Relaxed structures from a DFT study of the coincidence interface of W(110) with N-terminated TiN(111)

They can include metastable forms and reference structures, such as a clean host or a free molecule. Learned potentials proposed many of the starting structures, and made any amorphous part.

A periodic cell (N52Ti39W84), relaxed in r2SCAN with the first 40 atoms held:
175
Lattice="7.3182 2.5874 0 -1.8296 12.9369 0 -1.0014 -1.0254 21.429" pbc="T T T"
W 6.712 2.389 0.59
W -0.881 7.352 0.618
W 1.928 7.353 0.634
W 4.755 7.374 0.642
W 3.67 9.944 0.635
W 2.972 12.622 0.648
W 0.318 12.709 0.589
W 0.244 4.811 0.661
W 3.036 4.831 0.685
W 0.995 10.018 0.743
W 5.624 12.568 0.746
W 1.139 2.3 0.752
W 3.92 2.282 0.76
W 5.755 4.889 0.806
Ti -0.593 3.529 19.326
Ti 3.816 6.136 19.307
Ti 0.893 6.17 19.296
Ti -0.59 8.698 19.313
Ti 2.336 8.727 19.263
Ti 5.276 8.752 19.276
Ti 3.778 11.281 19.344
Ti 2.371 3.548 19.356
Ti -2.149 11.239 19.403
Ti 0.824 11.266 19.375
Ti 1.041 0.898 19.468
Ti 4.048 0.95 19.55
Ti 5.377 3.429 19.607
N -2.055 7.803 20.517
N -0.628 10.275 20.532
N 2.313 10.326 20.487
N 0.978 7.902 20.642
N 3.753 12.804 20.64
N -0.226 -0.154 20.717
N -0.554 5.393 20.682
N 2.304 5.409 20.699
N 5.158 5.411 20.735
N 3.89 7.937 20.66
N 0.805 12.801 20.691
N 0.683 2.84 20.762
N 3.524 2.846 20.838
W -0.763 11.41 2.85
W 2.937 1.045 2.935
W 2.031 3.644 2.946
W 1.061 6.199 2.909
W 3.819 6.213 2.925
W 0.146 8.758 2.886
W 2.883 8.759 2.896
W 5.623 8.776 2.895
W 1.983 11.385 2.852
W 4.719 11.358 2.864
W 3.84 13.996 2.889
W 0.21 1.053 2.952
W 4.783 3.641 2.97
W 6.591 6.238 2.962
W 6.605 2.37 5.139
W -0.767 7.533 5.139
W -1.649 10.118 5.112
W 1.078 10.118 5.115
W 3.811 10.116 5.126
W 0.2 12.709 5.127
W 2.94 12.704 5.122
W 1.105 2.383 5.159
W 3.853 2.373 5.153
W 0.163 4.967 5.164
W 2.914 4.971 5.163
W 5.669 4.974 5.166
W 1.98 7.54 5.154
W 4.728 7.548 5.161
W 0.204 1.12 7.344
W 2.951 1.113 7.334
W 2.034 11.448 7.347
W -0.702 11.453 7.34
W 3.87 14.043 7.33
W -0.737 3.707 7.384
W 2.02 3.711 7.373
W 4.771 3.709 7.361
W 1.082 6.284 7.398
W 3.831 6.289 7.392
W 0.176 8.863 7.372
W 2.909 8.865 7.381
W 5.651 8.867 7.393
W 4.769 11.444 7.36
W 6.655 2.464 9.531
W 0.245 12.803 9.544
W 2.964 12.797 9.527
W 1.158 2.466 9.567
W 3.912 2.465 9.555
W 2.943 5.012 9.647
W 5.705 5.03 9.619
W -0.74 7.585 9.649
W 1.998 7.576 9.648
W 4.744 7.579 9.648
W -1.628 10.218 9.565
W 1.097 10.21 9.609
W 3.831 10.183 9.64
W 0.176 5.005 9.651
W 0.327 1.224 11.733
W 3.07 1.223 11.725
W 0.166 8.993 11.744
W 4.793 11.549 11.737
W 3.987 14.144 11.704
W 2.84 8.945 11.831
W -0.603 11.635 11.822
W 2.136 11.639 11.837
W -0.674 3.69 11.92
W 2.135 3.704 11.902
W 4.931 3.727 11.911
W 1.006 6.26 11.919
W 3.823 6.269 11.916
W 5.541 8.863 11.908
N -0.208 -0.316 13.109
N 0.763 2.699 13.213
N 3.616 2.686 13.199
N 5.208 5.318 13.249
N 0.82 12.704 13.202
N 3.695 12.728 13.208
N -0.492 5.3 13.267
N 2.369 5.304 13.256
N 0.983 7.845 13.296
N 3.939 7.878 13.255
N -0.607 10.248 13.359
N 2.346 10.313 13.408
N 5.313 10.372 13.378
Ti -0.539 1.676 14.448
Ti 5.44 1.769 14.428
Ti 0.916 4.311 14.536
Ti 3.873 4.291 14.537
Ti -0.564 6.948 14.533
Ti 5.319 6.918 14.542
Ti 2.379 6.956 14.533
Ti -2.114 9.488 14.544
Ti 0.833 9.495 14.545
Ti 3.799 9.522 14.544
Ti 2.476 1.719 14.555
Ti -0.714 12.046 14.567
Ti 2.265 12.064 14.584
N 0.999 0.89 15.71
N -0.531 3.441 15.711
N 2.409 3.461 15.732
N 5.36 3.46 15.72
N 0.918 6.061 15.706
N 3.856 6.051 15.716
N -0.61 8.664 15.737
N 2.352 8.658 15.729
N 5.298 8.655 15.716
N -2.214 11.26 15.722
N 2.158 13.85 15.711
N 0.786 11.256 15.758
N 3.752 11.257 15.751
Ti 0.892 7.802 16.93
Ti -0.668 10.388 16.943
Ti 2.296 10.382 16.919
Ti 5.254 10.4 16.921
Ti 3.666 12.998 16.947
Ti -0.441 0.046 16.973
Ti 0.953 2.616 16.958
Ti 3.92 2.618 16.999
Ti -0.546 5.228 16.967
Ti 2.383 5.224 16.951
Ti 5.336 5.196 16.964
Ti 3.84 7.798 16.951
Ti 0.712 12.987 16.993
N -0.578 6.972 18.122
N 2.366 6.965 18.129
N 5.3 6.956 18.148
N -2.12 9.545 18.142
N 0.841 9.551 18.126
N 3.796 9.554 18.118
N 3.895 4.343 18.239
N 0.909 4.367 18.177
N -0.728 12.129 18.2
N 2.242 12.152 18.187
N -0.495 1.74 18.272
N 2.481 1.761 18.263
N 5.447 1.767 18.254

A periodic cell (N52Ti39W84), relaxed in r2SCAN with the first 40 atoms held:
175
Lattice="7.3182 2.5874 0 -1.8296 12.9369 0 -1.0014 -1.0254 21.429" pbc="T T T"
W 6.712 2.389 0.59
W -0.881 7.352 0.618
W 1.928 7.353 0.634
W 4.755 7.374 0.642
W 3.67 9.944 0.635
W 2.972 12.622 0.648
W 0.318 12.709 0.589
W 0.244 4.811 0.661
W 3.036 4.831 0.685
W 0.995 10.018 0.743
W 5.624 12.568 0.746
W 1.139 2.3 0.752
W 3.92 2.282 0.76
W 5.755 4.889 0.806
Ti -0.593 3.529 19.326
Ti 3.816 6.136 19.307
Ti 0.893 6.17 19.296
Ti -0.59 8.698 19.313
Ti 2.336 8.727 19.263
Ti 5.276 8.752 19.276
Ti 3.778 11.281 19.344
Ti 2.371 3.548 19.356
Ti -2.149 11.239 19.403
Ti 0.824 11.266 19.375
Ti 1.041 0.898 19.468
Ti 4.048 0.95 19.55
Ti 5.377 3.429 19.607
N -2.055 7.803 20.517
N -0.628 10.275 20.532
N 2.313 10.326 20.487
N 0.978 7.902 20.642
N 3.753 12.804 20.64
N -0.226 -0.154 20.717
N -0.554 5.393 20.682
N 2.304 5.409 20.699
N 5.158 5.411 20.735
N 3.89 7.937 20.66
N 0.805 12.801 20.691
N 0.683 2.84 20.762
N 3.524 2.846 20.838
W 2.885 1.068 2.94
W 1.979 3.666 2.943
W 1.01 6.227 2.905
W 3.769 6.239 2.919
W 0.099 8.787 2.886
W 2.834 8.789 2.895
W 5.572 8.804 2.891
W -0.81 11.434 2.851
W 1.937 11.412 2.854
W 4.673 11.387 2.864
W 3.792 14.018 2.894
W 0.156 1.074 2.958
W 4.731 3.664 2.971
W 6.54 6.262 2.956
W 6.513 2.401 5.144
W 0.071 5.011 5.149
W 2.821 5.009 5.15
W -0.859 7.589 5.134
W 1.89 7.593 5.142
W 4.638 7.597 5.146
W 0.987 10.17 5.118
W 3.721 10.172 5.128
W 0.109 12.745 5.135
W 2.849 12.746 5.135
W 5.58 12.752 5.122
W 1.01 2.412 5.155
W 3.759 2.403 5.153
W 5.574 5.006 5.156
W 0.068 1.165 7.35
W -0.87 3.763 7.347
W 1.884 3.757 7.344
W 3.699 6.357 7.349
W 2.819 1.164 7.353
W 4.637 3.754 7.351
W 0.945 6.359 7.358
W 0.045 8.941 7.377
W 2.777 8.947 7.367
W 5.518 8.948 7.367
W -0.833 11.518 7.364
W 1.904 11.522 7.37
W 4.637 11.523 7.383
W 3.737 14.104 7.356
W 0.921 2.5 9.543
W -0.013 5.101 9.549
W 2.732 5.1 9.535
W 3.69 2.523 9.577
W 6.446 2.535 9.59
W 5.483 5.098 9.563
W 1.837 7.677 9.609
W 4.576 7.693 9.57
W -1.794 10.322 9.611
W 0.954 10.305 9.639
W 3.691 10.279 9.649
W 0.052 12.895 9.598
W 2.79 12.909 9.598
W -0.882 7.673 9.652
W 1.711 3.863 11.695
W 4.62 11.676 11.749
W -0.103 1.357 11.842
W -0.984 3.871 11.765
W 4.427 3.922 11.82
W 3.558 6.469 11.755
W -0.01 9.119 11.753
W 1.937 11.742 11.834
W 2.704 1.381 11.855
W 0.757 6.36 11.92
W 2.626 9.037 11.877
W 5.301 8.974 11.921
W -0.821 11.758 11.864
W 3.696 14.343 11.859
N 2.925 4.891 13.079
N -0.32 -0.223 13.233
N 1.287 2.341 13.186
N 4.138 2.343 13.221
N 5.762 4.902 13.155
N -0.633 5.333 13.208
N 3.833 7.903 13.237
N 0.898 7.92 13.254
N 0.733 12.763 13.253
N 3.661 12.821 13.287
N -0.647 10.334 13.388
N 2.312 10.402 13.411
N 5.26 10.448 13.364
Ti 1.048 4.361 14.311
Ti 2.394 6.837 14.352
Ti 5.376 6.892 14.444
Ti -0.559 6.918 14.481
Ti 0.825 9.487 14.535
Ti 3.784 9.494 14.513
Ti -0.307 1.7 14.616
Ti 2.608 1.684 14.629
Ti 5.54 1.654 14.625
Ti 4.046 4.256 14.59
Ti -0.67 12.016 14.624
Ti 2.27 12.044 14.622
Ti 5.191 12.067 14.567
N 0.951 6.043 15.632
N 3.916 6.035 15.649
N -0.432 3.463 15.655
N 2.509 3.453 15.699
N -0.604 8.639 15.728
N 2.349 8.613 15.682
N 5.306 8.627 15.669
N 1.117 0.858 15.796
N 5.496 3.43 15.772
N -2.141 11.223 15.804
N 0.809 11.228 15.791
N 3.759 11.222 15.763
N 2.23 13.81 15.808
Ti -0.507 5.178 16.888
Ti 2.43 5.202 16.877
Ti 0.911 7.783 16.911
Ti 3.855 7.757 16.899
Ti 2.306 10.372 16.939
Ti 5.267 10.377 16.925
Ti -0.372 0.038 17.029
Ti 1.041 2.623 16.965
Ti 5.39 5.179 16.975
Ti -0.651 10.363 16.962
Ti 0.755 12.982 17.008
Ti 3.701 12.955 16.984
Ti 4.003 2.601 17.057
N -0.568 6.939 18.097
N 2.375 6.94 18.105
N 5.313 6.952 18.126
N 0.853 9.527 18.124
N 3.801 9.523 18.101
N 3.918 4.349 18.237
N 0.933 4.376 18.159
N -2.1 9.518 18.158
N -0.693 12.111 18.228
N 2.261 12.131 18.211
N -0.459 1.752 18.274
N 2.514 1.762 18.278
N 5.486 1.755 18.276

A slab (N52Ti39W83), relaxed in r2SCAN with the first 40 atoms held:
174
Lattice="7.3182 2.5874 0 -1.8296 12.9369 0 0 0 33.2444" pbc="T T F"
Ti 3.816 6.136 12.632
Ti 0.893 6.17 12.62
Ti -0.59 8.698 12.638
Ti 2.336 8.727 12.587
Ti 5.276 8.752 12.601
Ti 2.371 3.548 12.681
Ti 6.726 6.116 12.651
Ti 0.824 11.266 12.7
Ti 3.778 11.281 12.668
Ti 5.169 13.826 12.728
Ti 1.041 0.898 12.793
Ti 5.377 3.429 12.932
Ti 2.218 13.887 12.875
N 2.313 10.326 13.812
N 5.264 10.39 13.842
N -0.628 10.275 13.856
N -0.554 5.393 14.007
N 2.304 5.409 14.024
N 0.978 7.902 13.967
N 3.89 7.937 13.985
N 0.805 12.801 14.016
N 3.753 12.804 13.965
N 5.263 15.371 14.042
N 0.683 2.84 14.087
N 5.158 5.411 14.06
N 3.524 2.846 14.163
W -0.683 11.683 15.343
W 3.881 14.3 15.343
W 2.034 3.805 15.439
W 0.926 6.328 15.388
W 3.754 6.349 15.396
W 6.561 6.373 15.414
W 2.668 8.919 15.389
W 5.436 8.914 15.372
W 1.971 11.597 15.402
W 0.138 1.274 15.506
W 2.918 1.257 15.514
W -0.006 8.993 15.497
W 4.622 11.542 15.5
W 4.753 3.864 15.56
N 0.979 2.636 6.835
N -0.572 5.22 6.773
N 2.388 5.215 6.792
N 5.342 5.217 6.818
N 0.834 7.826 6.751
N 3.792 7.813 6.757
N -0.716 10.446 6.794
N 2.242 10.437 6.771
N 5.198 10.428 6.759
N 0.692 13.024 6.838
N 3.647 13.032 6.817
N 3.935 2.648 6.854
N 6.887 2.661 6.851
Ti -0.646 6.946 7.518
Ti 2.307 6.944 7.523
Ti 5.264 6.946 7.549
Ti 0.764 9.542 7.518
Ti 3.722 9.534 7.509
Ti 5.128 12.138 7.545
Ti 2.458 1.792 7.632
Ti 0.903 4.364 7.567
Ti 3.861 4.368 7.606
Ti 6.817 4.373 7.622
Ti -0.78 12.144 7.607
Ti 2.174 12.14 7.572
Ti 3.585 14.73 7.635
N 2.314 8.708 9.046
N 5.266 8.694 9.045
N 0.905 6.093 9.06
N 3.86 6.076 9.094
N 6.81 6.073 9.128
N -0.638 8.714 9.06
N 0.774 11.311 9.117
N 3.724 11.311 9.09
N 5.129 13.887 9.147
N 1.049 0.934 9.185
N 2.444 3.498 9.157
N 5.408 3.505 9.178
N 2.181 13.878 9.174
Ti -0.562 5.228 10.232
Ti 2.366 5.25 10.23
Ti 0.865 7.803 10.19
Ti 3.826 7.801 10.204
Ti -0.678 10.394 10.204
Ti 2.279 10.371 10.166
Ti 5.236 10.387 10.177
Ti 3.668 12.992 10.238
Ti 0.989 2.658 10.263
Ti 6.892 2.656 10.342
Ti 5.334 5.217 10.267
Ti 0.719 13.01 10.291
Ti 3.951 2.65 10.366
N -0.59 6.981 11.408
N 2.355 6.977 11.419
N 5.284 6.976 11.449
N 0.839 9.56 11.414
N 3.785 9.565 11.4
N 5.208 12.131 11.448
N 0.907 4.391 11.484
N -0.707 12.126 11.527
N 2.249 12.147 11.504
N 2.486 1.778 11.591
N 3.893 4.371 11.558
N 6.832 4.354 11.593
N 3.636 14.704 11.586
W -0.861 7.704 17.65
W 0.974 10.327 17.624
W 3.712 10.303 17.628
W 5.545 12.936 17.626
W 1.021 2.574 17.712
W 3.775 2.568 17.738
W 6.519 2.569 17.722
W 0.057 5.137 17.669
W 2.814 5.147 17.69
W 5.586 5.167 17.727
W 1.877 7.701 17.658
W 4.618 7.716 17.657
W 0.098 12.914 17.704
W 2.829 12.928 17.666
W 0.087 1.268 19.943
W 2.831 1.263 19.935
W 1.901 3.86 19.933
W 4.653 3.858 19.943
W 0.967 6.442 19.914
W 3.718 6.444 19.923
W 6.47 6.447 19.929
W 0.058 9.028 19.893
W 2.794 9.025 19.9
W 5.535 9.028 19.906
W -0.825 11.607 19.921
W 1.916 11.609 19.912
W 4.648 11.613 19.902
W 3.753 14.198 19.926
W -0.846 7.735 22.146
W 1.893 7.741 22.143
W 0.994 2.563 22.162
W 3.741 2.557 22.159
W 6.482 2.56 22.16
W 0.068 5.154 22.154
W 2.815 5.154 22.153
W 5.564 5.153 22.16
W 4.641 7.739 22.15
W 0.989 10.317 22.151
W 3.734 10.328 22.162
W 0.076 12.898 22.167
W 2.823 12.907 22.151
W 5.566 12.907 22.158
W 0.081 1.268 24.412
W 2.828 1.268 24.404
W 1.9 3.861 24.405
W 4.651 3.853 24.401
W 0.985 6.441 24.397
W 3.734 6.435 24.404
W 6.477 6.442 24.41
W 0.047 9.04 24.407
W 2.813 9.023 24.396
W 5.558 9.026 24.407
W -0.84 11.607 24.426
W 1.906 11.613 24.405
W 4.65 11.619 24.42
W 3.765 14.185 24.413
W 3.776 2.558 26.548
W 6.501 2.612 26.531
W -0.867 7.675 26.526
W 1.861 7.734 26.547
W 1.001 10.342 26.515
W 3.68 10.271 26.527
W 2.818 12.89 26.519
W 0.132 12.958 26.53
W 1.019 2.59 26.566
W 2.819 5.147 26.566
W 5.581 5.138 26.57
W 0.054 5.157 26.569
W 4.618 7.703 26.564

A slab (N52Ti39W83), relaxed in r2SCAN with the first 40 atoms held:
174
Lattice="7.3182 2.5874 0 -1.8296 12.9369 0 0 0 32.2025" pbc="T T F"
Ti 3.816 6.136 13.906
Ti 6.726 6.116 13.925
Ti 0.893 6.17 13.895
Ti -0.59 8.698 13.912
Ti 2.336 8.727 13.862
Ti 5.276 8.752 13.875
Ti 3.778 11.281 13.943
Ti 2.371 3.548 13.955
Ti 0.824 11.266 13.974
Ti 5.169 13.826 14.002
Ti 1.041 0.898 14.067
Ti 2.218 13.887 14.149
Ti 5.377 3.429 14.206
N -0.628 10.275 15.131
N 2.313 10.326 15.086
N 5.264 10.39 15.116
N 0.978 7.902 15.241
N 3.753 12.804 15.239
N -0.554 5.393 15.281
N 2.304 5.409 15.298
N 5.158 5.411 15.334
N 3.89 7.937 15.259
N 0.805 12.801 15.29
N 5.263 15.371 15.316
N 0.683 2.84 15.361
N 3.524 2.846 15.437
W 5.436 8.914 16.646
W -0.683 11.683 16.617
W 3.881 14.3 16.618
W 2.034 3.805 16.713
W 0.926 6.328 16.662
W 3.754 6.349 16.67
W 6.561 6.373 16.689
W 2.668 8.919 16.663
W 1.971 11.597 16.676
W 0.138 1.274 16.78
W 2.918 1.257 16.788
W 4.753 3.864 16.834
W -0.006 8.993 16.771
W 4.622 11.542 16.774
W 1.077 0.927 6.608
W -0.459 3.507 6.613
W 2.492 3.515 6.615
W 5.44 3.507 6.611
W 0.962 6.112 6.592
W 3.916 6.1 6.605
W -0.586 8.705 6.579
W 2.376 8.701 6.58
W 5.336 8.699 6.583
W 0.802 11.291 6.582
W 3.77 11.29 6.585
W 2.208 13.875 6.6
W 5.159 13.88 6.589
N -0.508 5.236 7.83
N 2.437 5.23 7.846
N 3.857 7.841 7.82
N 0.898 7.85 7.813
N -0.67 10.446 7.823
N 2.289 10.447 7.814
N 5.256 10.441 7.811
N 0.738 13.012 7.848
N 3.693 13.024 7.837
N 1.028 2.633 7.862
N 3.972 2.64 7.863
N 6.93 2.651 7.858
N 5.391 5.217 7.858
Ti -0.579 6.979 9.047
Ti 0.964 4.351 9.111
Ti 3.919 4.357 9.13
Ti 2.382 6.968 9.064
Ti 5.33 6.952 9.082
Ti 0.82 9.595 9.073
Ti 3.774 9.592 9.061
Ti -0.721 12.163 9.136
Ti 2.235 12.17 9.121
Ti 5.184 12.175 9.095
Ti 3.641 14.737 9.143
Ti 2.514 1.784 9.159
Ti 6.885 4.367 9.15
N -0.615 8.698 10.246
N 2.336 8.692 10.24
N 5.285 8.692 10.24
N 1.047 0.928 10.343
N 2.459 3.508 10.325
N 5.407 3.505 10.336
N 0.912 6.102 10.252
N 3.867 6.091 10.278
N 6.813 6.09 10.303
N 0.787 11.299 10.293
N 3.747 11.292 10.268
N 2.184 13.881 10.332
N 5.141 13.883 10.314
Ti -0.543 5.228 11.539
Ti 2.392 5.239 11.543
Ti 0.881 7.832 11.504
Ti 3.833 7.815 11.519
Ti -0.665 10.414 11.523
Ti 2.295 10.411 11.491
Ti 5.248 10.424 11.499
Ti 3.676 12.994 11.546
Ti 0.991 2.643 11.574
Ti 3.951 2.639 11.637
Ti 6.905 2.653 11.618
Ti 5.351 5.218 11.571
Ti 0.726 13.009 11.58
N -0.581 6.981 12.694
N 2.361 6.979 12.71
N 5.293 6.977 12.738
N 0.843 9.564 12.702
N 3.792 9.566 12.688
N 5.21 12.137 12.729
N 0.911 4.39 12.774
N 3.901 4.362 12.839
N -0.712 12.135 12.802
N 2.248 12.156 12.781
N 2.493 1.771 12.871
N 6.833 4.345 12.874
N 3.632 14.711 12.857
W -0.869 7.707 18.927
W 1.868 7.706 18.938
W 4.609 7.721 18.937
W 0.969 10.333 18.899
W 3.705 10.309 18.905
W 2.824 12.939 18.943
W 5.54 12.945 18.902
W 1.017 2.581 18.996
W 3.77 2.577 19.019
W 6.513 2.579 19.003
W 0.048 5.142 18.953
W 2.806 5.154 18.971
W 5.578 5.176 19.01
W 0.09 12.923 18.984
W 0.071 1.279 21.224
W 2.82 1.273 21.218
W 1.887 3.868 21.216
W 4.639 3.869 21.224
W 0.956 6.448 21.194
W 3.705 6.452 21.206
W 6.457 6.456 21.212
W 0.047 9.036 21.169
W 2.782 9.032 21.178
W 5.524 9.036 21.185
W -0.835 11.617 21.193
W 1.904 11.617 21.185
W 4.635 11.62 21.169
W 3.741 14.208 21.207
W -0.863 7.746 23.432
W 1.881 7.749 23.436
W 4.626 7.75 23.443
W 0.975 10.33 23.438
W 3.715 10.332 23.438
W 0.067 12.915 23.449
W 2.811 12.916 23.441
W 5.553 12.917 23.439
W 0.979 2.572 23.459
W 3.724 2.569 23.458
W 6.47 2.568 23.453
W 0.054 5.164 23.451
W 2.801 5.165 23.454
W 5.549 5.162 23.46
W 0.064 1.273 25.618
W 2.807 1.27 25.617
W 1.886 3.861 25.616
W 4.634 3.863 25.618
W 0.968 6.453 25.609
W 3.712 6.458 25.611
W 6.456 6.454 25.615
W 0.061 9.038 25.602
W 2.804 9.042 25.604
W 5.546 9.042 25.608
W -0.856 11.619 25.612
W 1.888 11.623 25.607
W 4.633 11.623 25.605
W 3.722 14.207 25.615

A slab (N52Ti39W84), relaxed in r2SCAN with the first 40 atoms held:
175
Lattice="7.3182 2.5874 0 -1.8296 12.9369 0 0 0 33.1469" pbc="T T F"
Ti 3.816 6.136 12.632
Ti 0.893 6.17 12.62
Ti -0.59 8.698 12.638
Ti 2.336 8.727 12.587
Ti 5.276 8.752 12.601
Ti 2.371 3.548 12.681
Ti 6.726 6.116 12.651
Ti 0.824 11.266 12.7
Ti 3.778 11.281 12.668
Ti 5.169 13.826 12.728
Ti 1.041 0.898 12.793
Ti 5.377 3.429 12.932
Ti 2.218 13.887 12.875
N 2.313 10.326 13.812
N 5.264 10.39 13.842
N -0.628 10.275 13.856
N -0.554 5.393 14.007
N 2.304 5.409 14.024
N 0.978 7.902 13.967
N 3.89 7.937 13.985
N 0.805 12.801 14.016
N 3.753 12.804 13.965
N 5.263 15.371 14.042
N 0.683 2.84 14.087
N 5.158 5.411 14.06
N 3.524 2.846 14.163
W -0.683 11.683 15.343
W 3.881 14.3 15.343
W 2.034 3.805 15.439
W 0.926 6.328 15.388
W 3.754 6.349 15.396
W 6.561 6.373 15.414
W 2.668 8.919 15.389
W 5.436 8.914 15.372
W 1.971 11.597 15.402
W 0.138 1.274 15.506
W 2.918 1.257 15.514
W -0.006 8.993 15.497
W 4.622 11.542 15.5
W 4.753 3.864 15.56
N 0.988 2.638 6.834
N -0.563 5.222 6.772
N 2.398 5.216 6.791
N 5.351 5.219 6.817
N 0.844 7.828 6.751
N 3.801 7.815 6.757
N -0.707 10.447 6.794
N 2.251 10.439 6.771
N 5.207 10.429 6.759
N 0.701 13.025 6.838
N 3.657 13.033 6.817
N 3.944 2.65 6.854
N 6.896 2.662 6.851
Ti -0.635 6.947 7.518
Ti 2.318 6.946 7.522
Ti 5.275 6.948 7.548
Ti 0.775 9.543 7.518
Ti 3.732 9.536 7.509
Ti 5.138 12.14 7.545
Ti 2.468 1.794 7.631
Ti 0.914 4.365 7.567
Ti 3.871 4.37 7.606
Ti 6.828 4.375 7.622
Ti -0.769 12.145 7.608
Ti 2.185 12.141 7.573
Ti 3.596 14.732 7.635
N 2.319 8.709 9.046
N 5.27 8.695 9.045
N 0.909 6.094 9.059
N 3.864 6.077 9.093
N 6.814 6.074 9.128
N -0.633 8.715 9.06
N 0.778 11.312 9.117
N 3.728 11.312 9.089
N 5.133 13.888 9.147
N 1.053 0.935 9.184
N 2.448 3.499 9.156
N 5.411 3.505 9.178
N 2.185 13.879 9.174
Ti -0.56 5.229 10.231
Ti 2.369 5.25 10.229
Ti 0.867 7.804 10.19
Ti 3.828 7.801 10.203
Ti -0.675 10.394 10.204
Ti 2.282 10.372 10.166
Ti 5.238 10.387 10.177
Ti 3.671 12.993 10.238
Ti 0.992 2.657 10.263
Ti 6.895 2.656 10.341
Ti 5.338 5.218 10.267
Ti 0.722 13.011 10.291
Ti 3.954 2.651 10.365
N -0.588 6.981 11.408
N 2.356 6.977 11.419
N 5.285 6.976 11.449
N 0.841 9.561 11.414
N 3.787 9.565 11.4
N 5.21 12.132 11.448
N 0.909 4.391 11.483
N -0.706 12.127 11.527
N 2.251 12.147 11.504
N 2.488 1.779 11.59
N 3.894 4.371 11.558
N 6.834 4.354 11.592
N 3.638 14.705 11.586
W -0.864 7.704 17.648
W 0.972 10.328 17.622
W 3.709 10.304 17.626
W 5.542 12.938 17.625
W 1.019 2.577 17.712
W 3.771 2.572 17.737
W 6.515 2.573 17.72
W 0.053 5.139 17.669
W 2.811 5.15 17.688
W 5.581 5.171 17.728
W 1.873 7.703 17.657
W 4.614 7.718 17.656
W 0.094 12.917 17.704
W 2.825 12.932 17.665
W 0.075 1.275 19.943
W 2.823 1.267 19.936
W 1.894 3.864 19.935
W 4.645 3.865 19.942
W 0.962 6.445 19.914
W 3.71 6.449 19.924
W 6.462 6.452 19.929
W 0.053 9.031 19.894
W 2.789 9.029 19.901
W 5.532 9.032 19.906
W -0.832 11.612 19.914
W 1.909 11.613 19.908
W 4.64 11.616 19.895
W 3.744 14.204 19.927
W -0.857 7.744 22.145
W 1.887 7.747 22.146
W 0.983 2.569 22.163
W 3.728 2.566 22.163
W 6.473 2.565 22.16
W 0.06 5.161 22.158
W 2.806 5.161 22.16
W 5.553 5.16 22.164
W 4.632 7.747 22.152
W 0.978 10.327 22.151
W 3.721 10.329 22.151
W 0.07 12.912 22.157
W 2.814 12.911 22.151
W 5.556 12.913 22.151
W 0.067 1.274 24.411
W 2.811 1.273 24.411
W 1.893 3.862 24.41
W 4.639 3.862 24.411
W 0.975 6.45 24.406
W 3.72 6.451 24.408
W 6.466 6.451 24.409
W 0.064 9.035 24.403
W 2.807 9.036 24.403
W 5.55 9.038 24.405
W -0.85 11.621 24.407
W 1.894 11.622 24.406
W 4.637 11.622 24.404
W 3.725 14.209 24.409
W 0.979 2.569 26.57
W 3.725 2.569 26.57
W 6.47 2.568 26.57
W 0.062 5.156 26.566
W 2.807 5.155 26.569
W 5.552 5.156 26.568
W -0.853 7.742 26.565
W 1.891 7.744 26.565
W 4.635 7.744 26.566
W 0.982 10.329 26.564
W 3.723 10.33 26.564
W 0.067 12.919 26.569
W 2.813 12.918 26.568
W 5.558 12.918 26.565
